Relaxed structures: I41/amd MoB(001) on P-4m2 AlInP2(100) [zincblende (110)]

12 cells of MoB(001) on 5 of AlInP2(100), with [310] along [02-1]; the film is strained by +1.5% and −3.8% in the plane and +1.1% along its normal. The learned potential PET-MAD placed the film on the substrate, for up to three pairs of terminations. DFT then relaxed up to 6 Å on each side of the interface, with the rest of the substrate held and the rest of the film rigid, and the same atoms of each slab alone.

The interface (25 Al, 72 B, 25 In, 72 Mo and 50 P atoms), relaxed in r2SCAN+rVV10:
244
Lattice="-7.9992 5.688 0 -3.9996 -11.3759 0 0 0 44.8" pbc="T T F"
P -6.004 -7.439 6.848
P -10.004 -1.751 6.848
P -6.004 -1.75 6.848
P -2.005 -1.751 6.848
P -6.004 3.937 6.848
In -8.005 -6.11 7.431
In -4.005 -6.11 7.431
In -8.005 -0.422 7.431
In -4.005 -0.422 7.431
In -8.005 5.266 7.431
Al -5.999 -8.556 8.937
Al -9.998 -2.868 8.937
Al -5.999 -2.868 8.937
Al -1.999 -2.868 8.937
Al -5.999 2.82 8.937
P -4 -9.848 8.986
P -8 -4.16 8.986
P -4 -4.16 8.986
P -8 1.528 8.986
P -4 1.528 8.986
P -5.998 -7.271 10.979
In -7.997 -5.705 11.027
In -3.997 -5.706 11.027
P -9.998 -1.583 10.979
P -5.998 -1.583 10.979
P -1.998 -1.583 10.979
In -7.997 -0.017 11.027
In -3.997 -0.018 11.027
P -5.998 4.105 10.979
In -7.997 5.67 11.027
P -4 -9.826 12.995
Al -5.999 -8.532 12.995
P -7.999 -4.138 12.995
P -4 -4.138 12.995
Al -9.999 -2.844 12.995
Al -5.999 -2.844 12.995
Al -2 -2.844 12.995
P -7.999 1.55 12.995
P -4 1.55 12.995
Al -5.999 2.844 12.995
P -5.999 -7.238 14.994
In -7.999 -5.688 14.994
In -4 -5.688 14.994
P -9.999 -1.55 14.994
P -5.999 -1.55 14.994
P -2 -1.55 14.994
In -7.999 0 14.994
In -4 0 14.994
In 0 0 14.994
P -5.999 4.138 14.994
P -4 -9.826 16.994
Al -5.999 -8.532 16.994
P -7.999 -4.138 16.994
P -4 -4.138 16.994
Al -9.999 -2.844 16.994
Al -5.999 -2.844 16.994
Al -2 -2.844 16.994
P -7.999 1.55 16.994
P -4 1.55 16.994
Al -5.999 2.844 16.994
P -5.999 -7.238 18.994
In -7.999 -5.688 18.994
In -4 -5.688 18.994
P -9.999 -1.55 18.994
P -5.999 -1.55 18.994
P -2 -1.55 18.994
In -7.999 0 18.994
In -4 0 18.994
In 0 0 18.994
P -5.999 4.138 18.994
P -4.003 -9.734 20.87
Al -9.962 -2.874 20.925
Al -6.037 -8.519 20.979
P -7.973 -4.163 21.027
P -3.967 -4.162 21.013
Al -5.95 -2.869 20.997
Al -1.996 -2.87 20.97
P -7.97 1.537 21.041
Al -5.971 2.818 20.978
P -4.01 1.512 21.068
In -11.975 -5.661 22.744
P -9.927 -1.568 22.849
P -2.046 -1.398 22.8
P -5.939 -7.154 22.92
In -7.865 -0.18 22.892
In -7.998 -5.733 23.035
P -6.042 4.107 22.972
In -3.866 -5.662 23.059
P -5.846 -1.718 23.076
In -4.056 0.137 23.284
P -3.966 -9.901 24.742
Al -10.121 -2.8 24.837
Al -5.667 -8.226 24.995
Al -5.918 -3.104 25.047
Al -1.828 -1.557 25.087
Al -6.854 3.465 25.094
P -8.129 -4.293 25.18
P -3.935 1.994 25.23
P -3.048 -4.423 25.272
P -7.775 0.326 25.393
B -3.416 -5.842 26.622
B -2.437 -2.982 26.637
B -7.393 1.786 26.615
B -8.42 -1.061 26.657
B -4.389 0.804 26.719
B -7.391 -7.657 26.765
B -10.382 -6.705 26.847
B -6.394 -4.863 26.835
B -9.422 -3.855 26.782
B -5.401 -1.973 26.842
B -1.425 -0.099 26.811
B -4.423 -8.634 26.904
Mo -5.422 -6.77 27.21
Mo -8.381 -5.746 27.219
Mo -11.464 -4.82 27.177
Mo -4.459 -3.909 27.187
Mo -3.366 -1.076 27.2
Mo -9.448 0.833 27.208
Mo -5.365 2.748 27.159
Mo -8.397 3.687 27.203
Mo -6.439 -9.593 27.325
Mo -7.42 -2.947 27.277
Mo -10.406 -2.003 27.308
Mo -6.371 -0.109 27.313
Mo -7.407 -7.695 29.132
Mo -10.407 -6.745 29.114
Mo -3.413 -5.775 29.105
Mo -9.413 -3.904 29.126
Mo -2.399 -2.953 29.089
Mo -5.412 -2.014 29.139
Mo -8.405 -1.05 29.096
Mo -1.394 -0.107 29.119
Mo -4.409 0.851 29.109
Mo -7.399 1.782 29.073
Mo -4.406 -8.648 29.171
Mo -6.399 -4.836 29.154
B -6.401 -9.585 29.837
B -5.408 -6.746 29.806
B -8.407 -5.794 29.81
B -11.401 -4.854 29.826
B -4.405 -3.897 29.817
B -7.407 -2.952 29.83
B -10.412 -1.995 29.816
B -3.403 -1.052 29.796
B -6.401 -0.113 29.816
B -9.408 0.842 29.796
B -5.409 2.743 29.808
B -8.399 3.684 29.808
B -2.903 -4.365 30.834
B -8.907 -2.47 30.842
B -1.907 -1.534 30.828
B -4.9 -0.58 30.848
B -7.906 0.377 30.821
B -6.907 3.204 30.824
B -4.901 -10.071 30.877
B -3.902 -7.205 30.852
B -6.904 -6.271 30.858
B -9.908 -5.33 30.853
B -5.909 -3.419 30.877
B -3.908 2.26 30.85
Mo -5.908 -8.163 31.591
Mo -8.905 -7.22 31.581
Mo -4.903 -5.321 31.585
Mo -7.916 -4.371 31.586
Mo -10.893 -3.426 31.588
Mo -3.895 -2.476 31.575
Mo -6.923 -1.52 31.582
Mo -9.897 -0.575 31.568
Mo -2.904 0.364 31.58
Mo -5.909 1.317 31.571
Mo -8.907 2.262 31.566
Mo -7.908 5.097 31.585
Mo -4.905 -10.061 33.364
Mo -3.905 -7.217 33.364
Mo -6.905 -6.269 33.364
Mo -9.905 -5.321 33.364
Mo -2.905 -4.373 33.364
Mo -5.905 -3.425 33.364
Mo -8.905 -2.477 33.364
Mo -1.905 -1.529 33.364
Mo -4.905 -0.581 33.364
Mo -7.905 0.367 33.364
Mo -3.905 2.263 33.364
Mo -6.905 3.211 33.364
B -5.905 -8.165 34.083
B -8.904 -7.217 34.083
B -4.905 -5.321 34.083
B -7.904 -4.373 34.083
B -10.904 -3.425 34.083
B -3.905 -2.477 34.083
B -6.904 -1.529 34.083
B -9.904 -0.581 34.083
B -2.905 0.367 34.083
B -5.905 1.315 34.083
B -8.904 2.263 34.083
B -7.904 5.107 34.083
B -6.405 -9.588 35.139
B -5.405 -6.744 35.139
B -8.405 -5.796 35.139
B -11.404 -4.847 35.139
B -4.405 -3.9 35.139
B -7.405 -2.951 35.139
B -10.405 -2.004 35.139
B -3.405 -1.056 35.139
B -6.405 -0.107 35.139
B -9.405 0.84 35.139
B -5.405 2.736 35.139
B -8.405 3.684 35.139
Mo -4.404 -8.64 35.787
Mo -7.404 -7.692 35.787
Mo -10.404 -6.744 35.787
Mo -3.404 -5.796 35.787
Mo -6.404 -4.848 35.787
Mo -9.404 -3.9 35.787
Mo -2.405 -2.952 35.787
Mo -5.404 -2.004 35.787
Mo -8.404 -1.056 35.787
Mo -1.405 -0.108 35.787
Mo -4.404 0.84 35.787
Mo -7.404 1.788 35.787
Mo -6.405 -9.586 37.713
Mo -5.405 -6.742 37.713
Mo -8.405 -5.794 37.713
Mo -11.404 -4.846 37.713
Mo -4.405 -3.898 37.713
Mo -7.405 -2.95 37.713
Mo -10.404 -2.002 37.713
Mo -3.405 -1.054 37.713
Mo -6.405 -0.106 37.713
Mo -9.405 0.842 37.713
Mo -5.405 2.738 37.713
Mo -8.405 3.686 37.713
B -4.403 -8.637 38.035
B -7.403 -7.689 38.035
B -10.403 -6.741 38.035
B -3.403 -5.793 38.035
B -6.403 -4.845 38.035
B -9.403 -3.897 38.035
B -2.404 -2.949 38.035
B -5.403 -2.001 38.035
B -8.403 -1.053 38.035
B -1.403 -0.105 38.035
B -4.403 0.843 38.035
B -7.403 1.791 38.035

The strained slab of I41/amd MoB(001) alone (72 B and 72 Mo atoms), relaxed in r2SCAN+rVV10:
144
Lattice="-7.9992 5.688 0 -3.9996 -11.3759 0 0 0 25.6" pbc="T T F"
B -4.377 -8.652 7.169
B -7.377 -7.705 7.169
B -10.377 -6.757 7.169
B -3.377 -5.809 7.169
B -6.377 -4.861 7.169
B -9.377 -3.913 7.169
B -2.377 -2.965 7.169
B -5.377 -2.017 7.169
B -8.377 -1.069 7.169
B -1.377 -0.12 7.169
B -4.377 0.827 7.169
B -7.377 1.775 7.169
Mo -6.377 -9.6 7.599
Mo -5.377 -6.756 7.599
Mo -8.377 -5.808 7.599
Mo -11.376 -4.86 7.599
Mo -4.377 -3.912 7.599
Mo -7.377 -2.964 7.599
Mo -10.377 -2.016 7.599
Mo -3.377 -1.068 7.599
Mo -6.377 -0.12 7.599
Mo -9.377 0.828 7.599
Mo -5.377 2.724 7.599
Mo -8.377 3.672 7.599
Mo -4.377 -8.652 9.455
Mo -7.377 -7.704 9.455
Mo -10.377 -6.756 9.455
Mo -3.377 -5.809 9.455
Mo -6.377 -4.86 9.455
Mo -9.377 -3.912 9.455
Mo -2.377 -2.965 9.455
Mo -5.377 -2.017 9.455
Mo -8.377 -1.069 9.455
Mo -1.377 -0.12 9.455
Mo -4.377 0.828 9.455
Mo -7.377 1.776 9.455
B -6.377 -9.6 10.138
B -5.377 -6.756 10.138
B -8.377 -5.808 10.138
B -11.376 -4.86 10.138
B -4.377 -3.912 10.138
B -7.377 -2.964 10.138
B -10.377 -2.016 10.138
B -3.377 -1.068 10.138
B -6.377 -0.121 10.138
B -9.377 0.827 10.138
B -5.377 2.724 10.138
B -8.377 3.672 10.138
B -4.877 -10.074 11.19
B -3.877 -7.23 11.19
B -6.877 -6.282 11.19
B -9.877 -5.334 11.19
B -2.877 -4.386 11.19
B -5.877 -3.438 11.19
B -8.877 -2.49 11.19
B -1.877 -1.542 11.19
B -4.877 -0.595 11.19
B -7.877 0.354 11.19
B -3.877 2.249 11.19
B -6.877 3.197 11.19
Mo -5.877 -8.178 11.902
Mo -8.877 -7.23 11.902
Mo -4.877 -5.335 11.902
Mo -7.877 -4.387 11.902
Mo -10.877 -3.439 11.902
Mo -3.877 -2.491 11.902
Mo -6.877 -1.542 11.902
Mo -9.877 -0.595 11.902
Mo -2.877 0.354 11.902
Mo -5.877 1.301 11.902
Mo -8.877 2.25 11.902
Mo -7.877 5.094 11.902
Mo -4.877 -10.074 13.701
Mo -3.877 -7.23 13.701
Mo -6.877 -6.282 13.701
Mo -9.877 -5.334 13.701
Mo -2.877 -4.386 13.701
Mo -5.877 -3.438 13.701
Mo -8.877 -2.49 13.701
Mo -1.877 -1.542 13.701
Mo -4.877 -0.594 13.701
Mo -7.877 0.354 13.701
Mo -3.877 2.25 13.701
Mo -6.877 3.198 13.701
B -5.877 -8.179 14.42
B -8.876 -7.231 14.42
B -4.877 -5.335 14.42
B -7.876 -4.387 14.42
B -10.876 -3.439 14.42
B -3.877 -2.491 14.42
B -6.877 -1.543 14.42
B -9.876 -0.595 14.42
B -2.877 0.353 14.42
B -5.877 1.301 14.42
B -8.876 2.249 14.42
B -7.876 5.093 14.42
B -6.377 -9.601 15.476
B -5.377 -6.757 15.476
B -8.377 -5.809 15.476
B -11.376 -4.861 15.476
B -4.377 -3.913 15.476
B -7.377 -2.965 15.476
B -10.377 -2.017 15.476
B -3.377 -1.069 15.476
B -6.377 -0.121 15.476
B -9.377 0.827 15.476
B -5.377 2.723 15.476
B -8.377 3.671 15.476
Mo -4.376 -8.653 16.125
Mo -7.376 -7.705 16.125
Mo -10.376 -6.757 16.125
Mo -3.376 -5.809 16.125
Mo -6.376 -4.861 16.125
Mo -9.376 -3.913 16.125
Mo -2.377 -2.965 16.125
Mo -5.376 -2.017 16.125
Mo -8.376 -1.069 16.125
Mo -1.377 -0.121 16.125
Mo -4.376 0.827 16.125
Mo -7.376 1.775 16.125
Mo -6.377 -9.599 18.051
Mo -5.377 -6.755 18.051
Mo -8.377 -5.807 18.051
Mo -11.376 -4.859 18.051
Mo -4.377 -3.912 18.051
Mo -7.377 -2.963 18.051
Mo -10.376 -2.016 18.051
Mo -3.377 -1.067 18.051
Mo -6.377 -0.12 18.051
Mo -9.377 0.828 18.051
Mo -5.377 2.725 18.051
Mo -8.377 3.673 18.051
B -4.375 -8.651 18.372
B -7.375 -7.703 18.372
B -10.375 -6.755 18.372
B -3.375 -5.806 18.372
B -6.375 -4.859 18.372
B -9.375 -3.91 18.372
B -2.376 -2.963 18.372
B -5.375 -2.015 18.372
B -8.375 -1.067 18.372
B -1.375 -0.119 18.372
B -4.375 0.829 18.372
B -7.375 1.777 18.372

The interface (25 Al, 72 B, 25 In, 72 Mo and 50 P atoms), relaxed in r2SCAN+rVV10:
244
Lattice="-7.9992 5.688 0 -3.9996 -11.3759 0 0 0 44.8" pbc="T T F"
P -4.002 -9.929 6.684
P -8.002 -4.241 6.684
P -4.002 -4.241 6.684
P -8.002 1.447 6.684
P -4.002 1.447 6.684
Al -6.002 -8.902 7.359
Al -10.001 -3.214 7.359
Al -6.002 -3.214 7.359
Al -2.002 -3.214 7.359
Al -6.002 2.474 7.359
In -3.998 -11.355 8.809
In -7.998 -5.667 8.809
In -3.998 -5.667 8.809
In -7.998 0.021 8.809
In -3.998 0.021 8.809
P -5.999 -7.213 8.977
P -9.999 -1.525 8.977
P -5.999 -1.525 8.977
P -2 -1.525 8.977
P -5.999 4.163 8.977
P -3.999 -9.85 10.896
P -7.998 -4.162 10.896
P -3.999 -4.162 10.896
P -7.998 1.526 10.896
P -3.999 1.526 10.896
Al -5.998 -8.547 10.954
Al -9.998 -2.859 10.954
Al -5.998 -2.859 10.954
Al -1.998 -2.859 10.954
Al -5.998 2.829 10.954
P -5.999 -7.238 12.925
In -7.999 -5.688 12.925
In -4 -5.688 12.925
P -9.999 -1.55 12.925
P -5.999 -1.55 12.925
P -2 -1.55 12.925
In -7.999 0 12.925
In -4 0 12.925
In 0 0 12.925
P -5.999 4.138 12.925
P -4 -9.826 14.925
Al -5.999 -8.532 14.925
P -7.999 -4.138 14.925
P -4 -4.138 14.925
Al -9.999 -2.844 14.925
Al -5.999 -2.844 14.925
Al -2 -2.844 14.925
P -7.999 1.55 14.925
P -4 1.55 14.925
Al -5.999 2.844 14.925
P -5.999 -7.238 16.925
In -7.999 -5.688 16.925
In -4 -5.688 16.925
P -9.999 -1.55 16.925
P -5.999 -1.55 16.925
P -2 -1.55 16.925
In -7.999 0 16.925
In -4 0 16.925
In 0 0 16.925
P -5.999 4.138 16.925
P -4 -9.826 18.925
Al -5.999 -8.532 18.925
P -7.999 -4.138 18.925
P -4 -4.138 18.925
Al -9.999 -2.844 18.925
Al -5.999 -2.844 18.925
Al -2 -2.844 18.925
P -7.999 1.55 18.925
P -4 1.55 18.925
Al -5.999 2.844 18.925
In -8.031 -0.125 20.823
P -6.047 4.207 20.842
P -6 -7.163 20.894
In -8.028 -5.683 20.896
In -4.002 -0.031 20.908
In -0.064 0.024 20.936
In -3.996 -5.629 20.953
P -10.068 -1.578 20.959
P -5.984 -1.596 20.989
P -2.025 -1.585 21.007
P -8.042 1.533 22.677
P -4.042 1.701 22.748
P -8.047 -4.095 22.836
Al -6.104 2.878 22.777
P -4.117 -9.728 22.88
Al -6.055 -8.372 22.922
Al -6.051 -2.894 23.026
Al -1.99 -2.909 23.037
Al -10.043 -2.841 23.006
P -4.023 -4.179 23.069
P -6.219 4.077 24.716
In -8.335 -5.614 24.802
In -4.125 -5.933 24.904
In -7.817 0.357 24.861
In -4.012 0.622 24.943
In -3.941 -11.099 24.969
P -6.37 -7.384 25.105
P -9.639 -1.726 25.154
P -1.569 -2.454 25.447
P -6.261 -2.532 25.476
B -6.927 -3.95 26.748
B -9.956 -3.066 26.683
B -2.948 -2.054 26.807
B -5.944 -1.113 26.822
B -7.962 2.687 26.828
B -4.904 -7.775 26.99
B -3.919 -4.877 27.012
B -1.923 0.785 26.966
B -4.938 1.739 27.021
B -7.968 -6.787 27.085
B -10.906 -5.85 27.122
B -8.948 -0.139 27.054
Mo -5.967 3.624 27.248
Mo -6.896 -8.665 27.255
Mo -2.917 -6.825 27.309
Mo -5.944 -5.861 27.32
Mo -8.016 -2.072 27.258
Mo -3.908 -9.657 27.376
Mo -8.922 -4.91 27.422
Mo -1.934 -3.952 27.402
Mo -4.919 -3.006 27.426
Mo -0.95 -1.1 27.421
Mo -3.924 -0.165 27.401
Mo -6.949 0.791 27.363
Mo -6.94 -3.949 29.224
Mo -9.912 -2.998 29.244
Mo -2.909 -2.068 29.238
Mo -5.945 -1.129 29.225
Mo -4.95 -7.745 29.274
Mo -7.927 -6.816 29.297
Mo -10.925 -5.872 29.317
Mo -3.939 -4.922 29.261
Mo -8.917 -0.183 29.281
Mo -1.953 0.786 29.278
Mo -4.936 1.738 29.278
Mo -7.925 2.686 29.254
B -3.93 -9.645 29.924
B -8.932 -4.913 29.948
B -1.927 -3.973 29.949
B -4.925 -3.018 29.945
B -7.937 -2.072 29.948
B -3.944 -0.164 29.949
B -6.926 0.783 29.947
B -6.935 -8.699 29.967
B -2.94 -6.81 29.955
B -5.941 -5.851 29.952
B -0.932 -1.102 29.966
B -5.927 3.62 29.976
B -5.433 -9.171 31
B -4.438 -6.33 31.002
B -7.433 -5.371 30.98
B -10.431 -4.418 30.985
B -3.431 -3.49 30.981
B -6.437 -2.54 30.962
B -9.438 -1.594 30.994
B -2.439 -0.646 30.991
B -5.436 0.3 30.976
B -8.428 1.252 30.986
B -4.435 3.147 31.02
B -7.43 4.088 31.017
Mo -3.437 -8.228 31.721
Mo -6.434 -7.272 31.737
Mo -9.43 -6.324 31.736
Mo -2.434 -5.383 31.724
Mo -5.44 -4.431 31.713
Mo -8.431 -3.487 31.718
Mo -1.437 -2.54 31.717
Mo -4.438 -1.593 31.705
Mo -7.424 -0.648 31.716
Mo -0.443 0.311 31.729
Mo -3.435 1.248 31.731
Mo -6.44 2.194 31.733
Mo -5.435 -9.175 33.506
Mo -4.435 -6.331 33.506
Mo -7.435 -5.383 33.506
Mo -10.435 -4.435 33.506
Mo -3.435 -3.487 33.506
Mo -6.435 -2.539 33.506
Mo -9.435 -1.591 33.506
Mo -2.435 -0.643 33.506
Mo -5.435 0.305 33.506
Mo -8.435 1.253 33.506
Mo -4.435 3.149 33.506
Mo -7.435 4.097 33.506
B -3.435 -8.227 34.225
B -6.435 -7.28 34.225
B -9.434 -6.332 34.225
B -2.435 -5.383 34.225
B -5.435 -4.435 34.225
B -8.434 -3.487 34.225
B -1.435 -2.539 34.225
B -4.435 -1.592 34.225
B -7.434 -0.644 34.225
B -0.435 0.304 34.225
B -3.435 1.252 34.225
B -6.435 2.2 34.225
B -3.935 -9.65 35.281
B -6.935 -8.702 35.281
B -2.935 -6.806 35.281
B -5.935 -5.858 35.281
B -8.935 -4.91 35.281
B -1.935 -3.962 35.281
B -4.935 -3.014 35.281
B -7.935 -2.066 35.281
B -0.935 -1.118 35.281
B -3.935 -0.17 35.281
B -6.935 0.778 35.281
B -5.935 3.622 35.281
Mo -4.934 -7.754 35.929
Mo -7.934 -6.806 35.929
Mo -10.934 -5.858 35.929
Mo -3.934 -4.91 35.929
Mo -6.934 -3.962 35.929
Mo -9.934 -3.014 35.929
Mo -2.935 -2.066 35.929
Mo -5.934 -1.118 35.929
Mo -8.934 -0.17 35.929
Mo -1.935 0.778 35.929
Mo -4.934 1.726 35.929
Mo -7.934 2.674 35.929
Mo -3.935 -9.648 37.855
Mo -6.935 -8.7 37.855
Mo -2.935 -6.804 37.855
Mo -5.935 -5.856 37.855
Mo -8.935 -4.908 37.855
Mo -1.935 -3.96 37.855
Mo -4.935 -3.012 37.855
Mo -7.935 -2.064 37.855
Mo -0.935 -1.116 37.855
Mo -3.935 -0.168 37.855
Mo -6.935 0.78 37.855
Mo -5.935 3.624 37.855
B -4.933 -7.751 38.177
B -7.933 -6.803 38.177
B -10.933 -5.855 38.177
B -3.933 -4.907 38.177
B -6.933 -3.959 38.177
B -9.933 -3.011 38.177
B -2.933 -2.063 38.177
B -5.933 -1.115 38.177
B -8.933 -0.167 38.177
B -1.934 0.781 38.177
B -4.933 1.729 38.177
B -7.933 2.677 38.177
